Relaxed surfaces of Dy3Zn2Au4 (Pnma)

Miller indices refer to the conventional cell with roughly a = 21.0 Å, b = 4.5 Å, c = 7.8 Å. A slab's termination, or an adsorbate's site, needn't be the most stable one. Unless it was free, the lattice is the bulk crystal's, which may come from another functional.

A (611) slab (80 Au, 60 Dy and 40 Zn atoms), relaxed in r2SCAN+rVV10:
180
Lattice="9.104 0 0 4.4709 31.0678 0 0 0 27.0771" pbc="T T F"
Zn 7.843 29.645 7.706
Au 7.926 8.809 7.988
Zn 3.391 19.128 8.021
Au 10.323 24.385 8.014
Zn 3.27 9.285 8.108
Au 5.495 14.014 8.117
Au 1.153 3.631 8.185
Zn 3.311 12.751 8.247
Zn 7.924 19.215 8.22
Au 12.451 29.675 8.18
Au 5.706 3.677 8.265
Au 10.323 14.222 8.34
Au 5.525 24.707 8.296
Dy 5.647 0.554 8.426
Dy 9.898 10.986 8.382
Dy 12.271 26.581 8.384
Dy 3.299 5.762 8.458
Dy 7.792 16.072 8.543
Dy 5.587 21.194 8.485
Dy 10.291 21.176 8.505
Au 7.864 23.285 8.546
Dy 8.06 26.313 8.505
Dy 1.191 0.442 8.562
Zn 7.978 2.58 8.643
Dy 8.103 5.642 8.566
Au 5.385 7.947 8.561
Dy 5.866 10.87 8.591
Dy 3.501 16.008 8.622
Au 9.956 28.684 8.646
Au 5.785 28.489 8.669
Zn 3.429 2.688 8.785
Au 10.217 18.155 8.812
Au 5.642 18.202 8.903
Zn 3.411 23.502 8.927
Au 1.255 7.958 8.952
Au 7.894 13.138 8.958
Au 3.254 11.101 10.245
Au 5.723 5.858 10.334
Zn 5.569 26.524 10.28
Zn 10.195 16.121 10.434
Au 8.078 21.229 10.373
Au 7.982 0.694 10.46
Au 3.441 0.771 10.533
Au 3.283 21.534 10.507
Au 10.241 26.782 10.593
Zn 1.084 6.184 10.765
Dy 7.674 8.146 10.83
Au 8.104 11.135 10.771
Zn 5.658 16.419 10.788
Dy 9.891 23.734 10.836
Dy 7.815 28.863 10.852
Dy 5.831 2.846 11.047
Dy 1.027 2.953 10.971
Dy 5.484 13.318 10.977
Dy 3.23 18.447 10.994
Dy 5.931 23.45 10.992
Dy 12.591 28.743 11
Dy 3.662 7.991 11.063
Dy 10.37 13.155 11.086
Dy 8.09 18.327 11.118
Au 3.276 4.947 11.242
Zn 10.293 9.89 11.171
Au 12.551 25.463 11.233
Au 5.631 20.353 11.277
Zn 10.174 30.8 11.315
Au 7.92 15.227 11.395
Au 7.777 25.913 11.449
Au 5.596 10.332 11.501
Au 8.052 5.039 11.561
Au 3.371 15.389 11.554
Zn 5.65 31.037 11.597
Zn 10.254 20.729 11.655
Zn 12.416 23.391 12.698
Au 10.134 8.061 12.918
Au 3.453 2.825 12.973
Zn 7.932 13.153 12.977
Au 10.205 28.811 13.006
Au 5.817 18.305 13.096
Au 5.658 28.929 13.141
Au 7.975 23.829 13.22
Au 5.842 8.229 13.276
Au 10.116 18.717 13.257
Zn 7.94 3.262 13.397
Dy 5.429 5.169 13.397
Zn 3.383 13.519 13.389
Dy 7.668 20.765 13.448
Dy 5.451 25.848 13.388
Dy 3.255 10.33 13.452
Dy 10.405 25.716 13.518
Dy 12.316 31.061 13.483
Dy 8.101 10.149 13.594
Dy 10.011 15.494 13.559
Dy 3.644 20.445 13.629
Dy 8.057 30.88 13.625
Dy 1.412 4.973 13.68
Zn 8.006 6.88 13.68
Dy 5.861 15.362 13.689
Zn 7.93 27.691 13.688
Au 0.999 1.914 13.801
Au 10.301 22.493 13.82
Au 5.655 12.281 13.936
Au 3.337 17.381 13.857
Au 5.496 22.905 13.981
Au 3.388 7.318 14.104
Au 10.211 12.399 14.071
Zn 12.484 28.058 14.101
Au 5.811 2.082 14.159
Zn 8 17.819 14.379
Zn 10.163 20.481 15.422
Au 7.894 5.104 15.516
Zn 5.663 10.173 15.48
Au 7.942 25.821 15.523
Au 3.536 15.297 15.628
Au 5.717 30.878 15.576
Au 12.496 25.983 15.682
Au 3.566 5.196 15.835
Zn 10.242 10.41 15.762
Au 7.865 15.747 15.844
Au 5.681 20.857 15.8
Zn 5.652 0.252 15.906
Dy 3.179 2.152 16.014
Dy 10.114 7.296 16.03
Dy 12.326 22.883 15.959
Dy 10.046 28.056 15.991
Dy 5.815 7.189 16.106
Dy 7.825 12.468 16.077
Dy 5.382 17.76 16.085
Dy 8.082 22.763 16.083
Dy 5.828 27.892 16.1
Dy 8.272 1.996 16.247
Dy 3.497 12.347 16.225
Dy 10.525 17.476 16.241
Zn 5.757 3.959 16.312
Zn 5.654 24.791 16.289
Au 12.312 30.076 16.307
Au 3.4 9.372 16.544
Au 10.175 14.429 16.485
Au 7.964 9.448 16.617
Au 8.029 19.676 16.571
Zn 10.222 25.09 16.643
Au 1.118 4.284 16.743
Au 3.234 19.982 16.705
Zn 5.743 14.686 16.797
Au 8.059 30.109 16.832
Au 5.587 2.184 18.125
Au 12.522 28.072 18.12
Zn 7.901 17.708 18.15
Au 5.671 23.008 18.174
Zn 3.413 7.454 18.292
Au 10.199 23.055 18.265
Zn 7.967 7.563 18.434
Au 10.46 12.526 18.431
Au 5.527 12.722 18.408
Au 1.456 2.195 18.516
Dy 7.842 4.501 18.511
Dy 5.651 9.7 18.515
Au 3.449 17.925 18.531
Dy 12.624 25.139 18.535
Dy 7.812 25.202 18.455
Dy 5.447 30.34 18.486
Dy 3.542 4.38 18.619
Dy 3.253 14.898 18.572
Dy 5.725 20.016 18.592
Dy 10.125 20.034 18.573
Dy 10.299 9.588 18.651
Dy 8.145 14.629 18.693
Au 10.094 26.988 18.737
Dy 10.519 30.224 18.696
Au 1.136 6.465 18.812
Au 5.787 16.503 18.781
Zn 8.001 28.459 18.83
Au 5.688 6.511 18.892
Au 7.965 11.535 18.897
Zn 3.388 21.995 18.857
Zn 3.572 0.857 18.969
Au 5.818 27.196 18.96
Au 8.02 1.333 19.089
Au 10.094 16.825 19.063
Zn 7.921 22.082 19.056
Zn 3.469 11.565 19.371

A (312) slab (64 Au, 48 Dy and 32 Zn atoms), relaxed in r2SCAN+rVV10:
144
Lattice="12.0281 0 0 -1.7534 22.0858 0 0 0 25.3008" pbc="T T F"
Au 6.71 18.572 7.718
Zn 2.463 4.67 7.917
Zn 6.18 11.828 7.927
Au 7.858 7.758 8.032
Au 1.861 15.282 7.99
Au 7.224 0.382 8.102
Au -0.038 3.911 8.094
Au 10.682 7.894 8.078
Au 9.395 19.171 8.137
Dy 9.146 12.941 8.244
Zn -0.675 15.343 8.199
Dy 4.776 16.398 8.185
Zn 4.652 0.749 8.325
Dy 5.713 5.688 8.295
Dy 1.393 9.197 8.306
Au 3.655 11.211 8.329
Dy 0.306 20.288 8.332
Dy 9.845 1.816 8.369
Zn 2.068 17.832 8.583
Au 7.229 3.255 8.816
Zn 10.743 10.492 8.775
Au 3.04 6.998 8.851
Au 6.65 14.25 8.852
Au 4.39 3.252 8.999
Dy 9.451 5.24 9.046
Dy 4.434 19.863 9.019
Dy 1.806 1.723 9.077
Zn 0.5 6.338 9.103
Dy 8.589 16.438 9.062
Zn 7.416 20.941 9.086
Au 9.919 21.798 9.106
Dy 5.34 8.96 9.166
Dy 0.969 12.529 9.183
Au 3.896 13.881 9.307
Au -0.46 17.716 9.308
Au 8.137 10.471 9.366
Au 2.157 21.363 10.338
Au 10.662 14.106 10.371
Zn 11.53 3.34 10.541
Au 6.428 17.879 10.461
Au 7.446 6.805 10.61
Zn 2.908 10.558 10.671
Au 3.708 17.614 10.673
Dy 5.784 11.953 10.843
Dy 1.576 15.456 10.847
Dy 6.724 0.81 10.858
Dy 10.095 8.252 10.854
Au 0.367 10.159 10.943
Au 9.045 2.874 11.002
Dy 2.452 4.604 10.994
Au 4.731 6.637 10.981
Zn 8.167 14.136 11.002
Dy 9.288 19.213 10.978
Zn -0.371 21.476 11.039
Au 4.016 2.049 11.516
Au -0.393 5.835 11.522
Zn -1.297 16.572 11.454
Zn 7.317 9.392 11.6
Dy 1.156 18.833 11.647
Au 6.551 20.529 11.627
Dy 6.23 4.11 11.66
Dy 5.375 15.281 11.71
Dy 10.621 0.485 11.841
Dy 9.685 11.533 11.797
Au 1.246 2.044 11.907
Dy 1.937 7.81 11.881
Au 3.186 13.08 11.856
Zn 9.124 5.442 12.023
Zn 3.932 20.201 11.974
Au 4.715 9.411 12.105
Au 0.435 12.938 12.106
Au 8.254 16.634 12.163
Au 7.281 13.083 13.138
Au 3.072 16.78 13.194
Au -1.208 20.306 13.195
Zn 8.164 2.19 13.278
Zn -0.425 9.516 13.327
Au 4.014 5.588 13.394
Au 0.321 16.637 13.444
Dy 1.57 21.907 13.419
Dy 6.667 7.146 13.46
Dy 5.85 18.184 13.504
Dy 11.059 3.521 13.641
Dy 10.16 14.436 13.591
Au 8.984 9.188 13.673
Dy 2.351 10.884 13.654
Zn 8.217 20.325 13.701
Au 5.653 1.796 13.779
Au 1.244 5.582 13.785
Zn 4.804 13.145 13.846
Au 0.53 0.995 14.319
Dy 2.809 3.028 14.307
Au 8.243 4.758 14.299
Zn 3.878 8.241 14.262
Dy 6.247 10.504 14.323
Zn 7.368 15.581 14.299
Dy 10.564 6.821 14.443
Au 3.14 19.558 14.357
Dy 5.44 21.465 14.447
Dy 1.931 14.261 14.454
Dy 9.751 17.765 14.458
Au -0.201 12.104 14.628
Zn 0.598 19.16 14.63
Au 9.842 0.826 14.691
Zn 5.758 4.291 14.759
Au 9.107 11.838 14.84
Au 4.873 15.611 14.929
Au 1.35 8.355 14.962
Au 7.398 19.246 15.935
Au 3.967 12.002 15.993
Au -0.389 15.836 15.994
Dy 2.538 17.188 16.117
Dy 10.195 20.757 16.134
Zn 4.76 1.293 16.198
Dy 3.454 5.908 16.224
Au 5.616 7.92 16.195
Zn 8.119 8.776 16.215
Dy 6.946 13.28 16.239
Dy 7.838 2.392 16.254
Au 0.87 4.38 16.302
Dy 11.101 9.854 16.282
Au 2.22 0.633 16.449
Au 8.885 15.467 16.449
Au 10.059 4.377 16.485
Zn 4.792 19.225 16.526
Zn 1.438 11.885 16.717
Dy 7.443 5.815 16.932
Dy 11.575 1.944 17.006
Zn 0.609 6.882 16.976
Dy 3.201 9.429 16.969
Au -0.148 18.506 16.972
Dy 2.113 20.52 16.995
Dy 10.758 13.32 17.116
Zn 4.182 14.374 17.102
Dy 6.389 16.776 17.057
Au 5.298 3.721 17.206
Au 10.064 7.25 17.199
Au 6.14 10.547 17.164
Au 4.853 21.824 17.223
Au 1.646 14.436 17.311
Au 7.677 21.96 17.268
Zn 2.797 2.961 17.384
Zn 9.355 17.89 17.374
Au 8.825 11.145 17.583

A (301) slab (48 Au, 36 Dy and 24 Zn atoms), relaxed in r2SCAN+rVV10:
108
Lattice="4.5385 0 0 0 31.1213 0 0 0 28.9449" pbc="T T F"
Au 3.404 19.887 7.71
Zn 3.404 9.527 7.81
Au 1.135 4.13 7.873
Au 1.135 14.907 7.929
Dy 3.404 23.084 7.944
Dy 1.135 7.404 7.955
Au 1.135 25.096 8.014
Dy 1.135 28.302 8.027
Zn 3.404 30.298 7.961
Dy 3.404 2.316 8.059
Dy 3.404 12.8 8.074
Dy 1.135 18.055 8.073
Zn 3.404 26.111 8.349
Au 1.135 10.43 8.414
Au 3.404 5.439 8.545
Zn 3.404 15.867 8.489
Au 1.135 0.26 8.592
Au 1.135 21.115 8.583
Au 3.404 28.185 9.834
Zn 1.135 2.428 10.046
Au 3.404 7.74 10.002
Au 1.135 12.697 9.981
Zn 1.135 23.239 9.978
Au 3.404 17.899 10.107
Zn 1.135 8.639 10.711
Dy 3.404 20.988 10.696
Dy 1.135 5.53 10.763
Dy 3.404 10.785 10.796
Dy 1.135 15.826 10.783
Dy 3.404 0.348 10.87
Au 3.404 23.945 10.864
Dy 1.135 26.266 10.867
Au 1.135 29.324 10.916
Au 3.404 3.35 11.005
Zn 1.135 18.894 10.979
Au 3.404 13.853 11.053
Au 1.135 10.129 12.786
Au 1.135 20.71 12.844
Au 3.404 25.776 12.89
Dy 3.404 28.807 12.9
Au 1.135 0.006 13.003
Zn 3.404 5.079 12.985
Dy 3.404 8.166 13.01
Dy 1.135 13.231 13.006
Dy 1.135 2.997 13.076
Zn 3.404 15.39 13.109
Dy 3.404 18.529 13.083
Dy 1.135 23.709 13.064
Au 1.135 6.196 13.688
Au 1.135 16.416 13.688
Au 3.404 11.287 13.79
Zn 3.404 21.606 13.809
Zn 3.404 0.746 13.93
Au 1.135 26.959 13.899
Au 3.404 3.061 15.046
Zn 1.135 29.274 15.015
Zn 1.135 8.415 15.136
Au 1.135 18.733 15.155
Au 3.404 13.604 15.257
Au 3.404 23.824 15.257
Zn 1.135 14.63 15.836
Dy 3.404 6.312 15.881
Dy 1.135 11.492 15.862
Dy 3.404 16.789 15.939
Dy 1.135 21.854 15.935
Dy 3.404 27.023 15.869
Au 3.404 30.014 15.942
Dy 1.135 1.213 16.045
Zn 1.135 24.941 15.96
Au 1.135 4.244 16.055
Au 3.404 9.31 16.101
Au 3.404 19.891 16.159
Au 1.135 16.167 17.891
Au 1.135 26.671 17.94
Au 3.404 0.696 18.029
Zn 3.404 11.127 17.966
Dy 3.404 3.754 18.078
Au 1.135 6.075 18.081
Dy 1.135 19.236 18.149
Dy 1.135 29.672 18.075
Dy 1.135 9.032 18.249
Dy 3.404 14.194 18.161
Zn 3.404 21.381 18.234
Dy 3.404 24.49 18.182
Au 1.135 12.121 18.838
Au 1.135 22.281 18.943
Zn 3.404 27.593 18.899
Zn 3.404 6.781 18.967
Au 3.404 17.323 18.964
Au 1.135 1.835 19.111
Au 3.404 8.906 20.362
Au 1.135 24.581 20.4
Au 3.404 29.76 20.352
Zn 1.135 14.153 20.456
Au 3.404 19.59 20.531
Zn 1.135 3.909 20.595
Dy 3.404 1.719 20.918
Au 3.404 4.925 20.931
Dy 3.404 11.965 20.872
Dy 1.135 17.22 20.871
Dy 1.135 27.704 20.886
Dy 1.135 6.936 21.001
Au 3.404 15.113 21.016
Dy 3.404 22.616 20.99
Zn 1.135 30.844 20.984
Zn 1.135 20.494 21.135
Au 3.404 25.891 21.072
Au 1.135 10.134 21.235

A (511) slab (64 Au, 48 Dy and 32 Zn atoms), relaxed in r2SCAN+rVV10 with the first 56 atoms held:
144
Lattice="9.104 0 0 2.2084 28.1947 0 0 0 26.9808" pbc="T T F"
Au 3.53 0.191 11.346
Au 3.422 19.038 11.344
Dy 10.017 21.068 11.308
Zn 3.4 22.911 11.445
Dy 5.874 20.922 11.494
Au 1.31 13.503 11.567
Au 5.601 13.901 11.744
Dy 3.103 16.001 11.784
Zn 7.952 23.32 11.843
Zn 3.414 8.365 11.905
Dy 8.263 15.684 11.964
Au 5.766 17.784 12.004
Au 10.056 18.182 12.182
Zn 7.966 8.774 12.304
Dy 5.493 10.762 12.255
Au 5.628 3.299 12.402
Dy 1.35 10.616 12.441
Au 7.945 12.646 12.404
Dy 7.782 5.616 12.735
Au 1.337 3.487 12.795
Dy 3.639 5.434 12.886
Zn 3.471 13.073 12.883
Au 10.236 26.267 12.893
Au 1.134 7.583 12.967
Dy 0.868 0.458 13.123
Au 5.686 7.733 13.113
Zn 3.498 2.183 13.26
Zn 5.606 26.757 13.307
Dy 6.028 0.287 13.444
Au 3.418 21.207 13.454
Au 7.97 21.357 13.6
Au 7.972 2.672 13.674
Zn 5.633 15.867 13.684
Dy 5.465 23.506 13.681
Dy 10.426 23.324 13.832
Au 7.767 25.453 13.772
Dy 7.754 18.324 14.126
Au 10.263 16.293 14.163
Au 3.476 25.641 14.165
Dy 3.611 18.177 14.312
Zn 10.242 20.166 14.263
Au 8.152 10.758 14.385
Au 3.338 11.156 14.563
Dy 9.945 13.256 14.603
Zn 1.152 5.62 14.724
Zn 5.69 20.575 14.662
Dy 6.001 12.939 14.783
Au 3.503 15.039 14.823
Au 7.794 15.437 15
Zn 5.704 6.029 15.122
Dy 3.23 8.017 15.073
Au 3.365 0.554 15.221
Au 5.682 9.901 15.223
Dy 8.191 7.871 15.259
Au 8.179 0.742 15.614
Dy 5.52 2.871 15.553
Au 7.969 26.522 8.045
Dy 7.855 0.589 8.144
Zn 7.432 4.191 8.078
Zn 10.173 21.474 8.059
Au 3.414 26.633 8.147
Au 0.613 3.029 8.298
Dy 3.63 0.273 8.364
Au 5.418 2.651 8.459
Zn 5.671 25.452 8.513
Au 5.656 21.689 8.581
Dy 3.246 23.592 8.553
Dy 8.052 23.453 8.754
Au 3.541 16.382 8.887
Zn 10.236 25.861 8.945
Dy 5.443 18.62 9.05
Au 7.85 16.712 9.105
Au 8.079 20.466 9.128
Zn 5.716 11.186 9.244
Dy 10.404 18.323 9.205
Au 3.174 20.73 9.213
Zn 1.141 11.357 9.511
Au 10.191 15.327 9.515
Dy 7.865 13.334 9.582
Au 7.873 6.123 9.716
Dy 3.552 13.285 9.687
Au 1.216 0.83 9.933
Zn 5.728 15.665 9.941
Dy 0.97 8.187 10.018
Au 3.574 6.335 10.062
Dy 5.884 8.117 10.099
Au 3.433 10.275 10.132
Zn 5.674 4.805 10.154
Dy 3.062 3.147 10.282
Au 7.964 10.37 10.256
Zn 5.685 1.242 10.522
Au 5.672 23.886 10.609
Dy 8.299 2.946 10.737
Au 10.235 23.994 10.725
Au 1.123 5.334 10.791
Zn 7.887 18.651 10.91
Dy 7.75 26.197 10.904
Au 10.074 28.16 10.924
Dy 3.574 26.083 11.002
Dy 1.341 2.732 15.664
Zn 1.218 10.283 15.661
Au 8.077 23.564 15.776
Au 7.975 4.957 15.871
Au 3.434 5.045 15.974
Dy 9.963 25.937 15.951
Zn 3.286 23.979 16.104
Zn 3.447 27.725 16.142
Dy 5.957 25.769 16.234
Au 10.262 18.511 16.276
Au 5.686 18.705 16.539
Dy 3.194 20.764 16.493
Au 5.537 22.742 16.53
Au 7.91 28.119 16.529
Zn 3.383 13.271 16.627
Dy 8.217 20.667 16.578
Dy 5.55 15.661 16.887
Dy 1.26 15.584 16.993
Au 8.014 13.613 17.051
Zn 7.973 17.558 17.077
Au 5.933 8.2 17.349
Au 10.353 22.774 17.315
Au 1.02 8.457 17.438
Dy 7.808 10.608 17.369
Zn 3.401 17.748 17.358
Dy 3.659 10.319 17.519
Au 1.254 12.228 17.456
Zn 7.993 3.122 17.691
Au 5.565 12.552 17.68
Dy 1.076 5.462 17.829
Zn 3.44 3.355 17.983
Dy 5.831 5.327 18.025
Au 3.45 7.26 17.995
Au 3.285 26.112 18.076
Dy 3.311 0.283 18.265
Dy 8.133 0.142 18.427
Au 5.711 2.251 18.399
Au 1.161 2.32 18.497
Zn 8.032 7.427 18.492
Au 5.807 20.896 18.538
Au 8.231 26.197 18.472
Dy 7.669 23.32 18.659
Dy 3.797 23.245 18.883
Zn 10.346 24.895 18.972
Au 5.705 25.415 19.164

A (100) slab (16 Au, 12 Dy and 8 Zn atoms), relaxed in r2SCAN+rVV10 with the first 18 atoms held:
36
Lattice="4.5385 0 0 0 7.8921 0 0 0 34.1479" pbc="T T F"
Dy 3.404 6.27 12.954
Dy 1.135 1.622 13.056
Zn 1.135 4.54 14.286
Au 3.404 3.389 14.487
Au 3.404 0.685 14.925
Au 1.135 7.033 14.895
Dy 1.135 2.208 16.379
Dy 3.404 5.683 16.354
Zn 1.135 7.247 17.769
Au 3.404 0.681 17.95
Au 1.135 4.627 18.159
Zn 3.404 3.301 18.34
Dy 3.404 6.154 19.731
Dy 1.135 1.737 19.756
Au 3.404 3.087 21.214
Au 1.135 4.631 21.184
Au 1.135 7.335 21.623
Zn 3.404 0.594 21.824
Zn 1.135 4.602 7.765
Zn 3.404 0.633 7.896
Au 3.404 3.266 8.123
Au 1.135 7.212 8.142
Dy 1.135 2.06 9.597
Dy 3.404 5.815 9.573
Au 1.135 7.189 11.137
Au 3.404 0.859 11.194
Au 1.135 4.474 11.454
Zn 3.404 3.373 11.63
Dy 3.404 5.6 23.027
Dy 1.135 2.289 23.106
Zn 1.135 7.284 24.437
Au 3.404 0.552 24.736
Au 3.404 3.267 25.024
Au 1.135 4.786 25.037
Dy 1.135 1.856 26.285
Dy 3.404 6.047 26.306

A (121) slab (80 Au, 60 Dy and 40 Zn atoms), relaxed in r2SCAN+rVV10:
180
Lattice="16.4237 0 0 -7.5848 20.3157 0 0 0 26.8497" pbc="T T F"
Zn 9.083 5.225 7.975
Au 6.753 8.82 8.104
Au 8.809 2.585 8.321
Dy -0.578 4.336 8.574
Au 6.631 5.939 8.612
Dy 0.127 0.837 8.706
Zn 6.377 1.945 8.699
Au -3.197 8.805 8.705
Dy 4.575 10.901 8.736
Dy 3.718 14.406 8.733
Zn 13.387 6.164 8.867
Zn 10.822 9.574 8.937
Zn 1.724 12.082 8.926
Au 10.915 12.217 8.936
Au 1.446 18.885 8.858
Au 13.864 2.374 9.074
Dy 3.969 7.533 9.149
Au 1.257 16.01 9.085
Zn 6.167 20.085 9.102
Au -1.208 19.644 9.209
Dy 8.75 14.289 9.31
Dy 8.143 17.826 9.319
Dy 4.328 4.179 9.414
Au 1.856 9.5 9.36
Zn -1.218 15.286 9.485
Au 11.009 5.629 9.697
Au -0.639 12.705 9.666
Au 6.099 13.04 9.734
Au 11.243 2.608 9.774
Au 1.594 2.973 9.846
Zn 1.659 5.781 9.805
Dy 8.173 10.881 9.831
Dy 3.82 0.865 9.866
Au 5.915 16.009 9.871
Dy -3.337 17.692 9.932
Au 3.903 19.505 10.009
Dy 8.766 7.559 10.122
Au -0.751 9.18 10.082
Au -5.899 19.243 10.156
Zn 3.419 16.901 10.349
Au -0.919 6.299 10.548
Dy -3.904 14.336 10.525
Dy 8.223 4.203 10.588
Dy 8.948 0.811 10.712
Au 5.852 9.076 10.723
Dy -3.047 11.062 10.676
Au -6.03 16.297 10.679
Zn -0.837 2.369 10.974
Au 3.445 12.612 10.968
Zn 5.987 6.261 11.082
Au 7.87 19.952 11.249
Au 6.034 2.462 11.307
Dy 12.647 7.743 11.293
Zn 3.454 9.874 11.301
Dy 0.474 17.873 11.331
Dy 13.224 4.387 11.432
Zn 10.392 12.344 11.393
Dy 1.173 14.45 11.439
Au 10.5 9.655 11.573
Zn 7.882 15.952 11.608
Au 3.481 6.028 11.711
Zn -1.614 20.067 11.687
Au 7.973 13.115 11.819
Dy 0.593 11.138 11.946
Dy 12.629 1.13 11.98
Au 3.415 2.997 11.982
Au -1.739 16.125 12
Dy 5.632 18.082 12.047
Dy 1.183 7.875 12.132
Zn 10.411 5.779 12.206
Au -1.618 13.165 12.256
Au -4.027 19.39 12.252
Au 10.233 2.976 12.38
Au 7.943 9.291 12.445
Dy 0.769 4.506 12.531
Dy 5.089 14.651 12.478
Zn -4.213 16.624 12.617
Dy 1.336 1.071 12.708
Au -1.73 9.339 12.728
Dy 5.714 11.337 12.737
Au 2.819 19.429 12.652
Au 7.912 6.289 12.8
Au 2.754 16.525 12.941
Zn 7.806 2.355 13.132
Zn -1.544 6.581 13.07
Au -4.216 12.786 13.089
Dy 9.536 18.13 13.163
Au 14.926 2.725 13.386
Dy 5.162 7.947 13.41
Zn 12.257 10.05 13.383
Dy 9.948 14.71 13.439
Zn 2.853 12.607 13.467
Au 0.184 19.932 13.464
Dy 5.573 4.527 13.686
Zn 7.303 20.302 13.718
Au 2.901 9.871 13.761
Zn 0.23 16.076 13.78
Au 12.356 6.132 13.909
Dy 4.935 1.27 14.141
Dy 9.396 11.32 14.112
Au 0.416 13.318 14.122
Au 7.198 16.368 14.05
Au 12.291 3.228 14.197
Zn 2.899 6.032 14.233
Dy -2.083 18.15 14.319
Dy 10.02 8.006 14.372
Au 7.167 13.366 14.404
Au 4.876 19.68 14.469
Au 2.713 3.267 14.598
Au 0.304 9.492 14.594
Zn 4.698 16.877 14.644
Dy -2.497 14.782 14.718
Dy 9.478 4.575 14.802
Dy 10.066 1.211 14.87
Au 0.425 6.532 14.85
Dy -1.907 11.519 14.904
Au -4.73 19.66 14.868
Au 7.136 9.542 15.031
Au -4.795 16.628 15.139
Zn 0.3 2.59 15.163
Zn 7.228 6.705 15.242
Au 4.61 13.002 15.276
Dy -2.487 8.207 15.411
Dy 1.885 18.269 15.418
Dy 14.635 4.784 15.519
Zn 4.718 10.312 15.457
Zn -4.768 12.783 15.549
Au -7.348 20.195 15.542
Au 7.24 2.705 15.601
Dy 2.462 14.914 15.557
Zn 9.122 16.396 15.768
Au 11.664 10.044 15.882
Zn -0.477 20.288 15.876
Dy 13.747 1.53 16.138
Au 9.257 13.581 16.127
Au 4.716 6.36 16.171
Dy 1.733 11.595 16.173
Dy 2.59 8.321 16.325
Au -0.395 16.358 16.302
Dy 6.887 18.454 16.262
Zn 11.691 5.755 16.501
Au 4.584 3.413 16.693
Dy 6.344 15.098 16.728
Au 11.207 3.152 16.84
Au -0.563 13.477 16.767
Dy 2.023 4.965 16.917
Dy 2.451 1.477 16.984
Au 9.195 6.648 16.978
Dy 6.936 11.776 17.019
Zn -2.974 16.876 17.045
Au -2.908 19.684 17.003
Au 9.011 9.617 17.115
Au 3.866 20.049 17.075
Au -0.675 9.952 17.183
Au 4.101 17.028 17.152
Zn -0.096 7.371 17.365
Dy -5.643 18.478 17.435
Dy 6.966 4.831 17.53
Dy 6.359 8.368 17.54
Au -3.17 13.156 17.49
Au -0.106 3.013 17.641
Zn 8.943 2.572 17.748
Dy -5.283 15.123 17.7
Au 13.853 6.647 17.765
Au 1.246 20.282 17.775
Au 4.195 10.44 17.913
Zn -3.039 10.575 17.924
Zn 4.287 13.083 17.913
Au 13.664 3.772 17.991
Zn 1.723 16.493 17.983
Dy 6.144 1.504 18.143
Dy 11.392 8.251 18.116
Dy 10.535 11.756 18.114
Au 1.883 13.852 18.145
Zn -0.106 0.396 18.151
Au 8.478 16.718 18.238
Dy -0.736 18.321 18.276
Au 6.301 20.072 18.529
Au 8.356 13.837 18.745
Zn 6.026 17.432 18.875
